Relaxed crystal structures

Ca3TlN (Pm-3m), relaxed in r2SCAN+rVV10:
{"group": "Pm-3m", "cell": {"a": 4.895}, "sites": [["Ca", "3c", 0, 0.5, 0.5], ["Tl", "1a", 0, 0, 0], ["N", "1b", 0.5, 0.5, 0.5]]}

Sc3HgN (Pm-3m), relaxed in r2SCAN+rVV10:
{"group": "Pm-3m", "cell": {"a": 4.411}, "sites": [["Sc", "3c", 0, 0.5, 0.5], ["Hg", "1a", 0, 0, 0], ["N", "1b", 0.5, 0.5, 0.5]]}

Ho3CBi (Pm-3m), relaxed in r2SCAN+rVV10:
{"group": "Pm-3m", "cell": {"a": 4.849}, "sites": [["Ho", "3c", 0, 0.5, 0.5], ["C", "1b", 0.5, 0.5, 0.5], ["Bi", "1a", 0, 0, 0]]}

Ho3TlC (Pm-3m), relaxed in r2SCAN+rVV10:
{"group": "Pm-3m", "cell": {"a": 4.843}, "sites": [["Ho", "3c", 0, 0.5, 0.5], ["Tl", "1a", 0, 0, 0], ["C", "1b", 0.5, 0.5, 0.5]]}

Y3GaC (Pm-3m), relaxed in r2SCAN+rVV10:
{"group": "Pm-3m", "cell": {"a": 4.841}, "sites": [["Y", "3c", 0, 0.5, 0.5], ["Ga", "1a", 0, 0, 0], ["C", "1b", 0.5, 0.5, 0.5]]}

Ca3BiN (Pm-3m), relaxed in r2SCAN+rVV10:
{"group": "Pm-3m", "cell": {"a": 4.866}, "sites": [["Ca", "3c", 0, 0.5, 0.5], ["Bi", "1a", 0, 0, 0], ["N", "1b", 0.5, 0.5, 0.5]]}
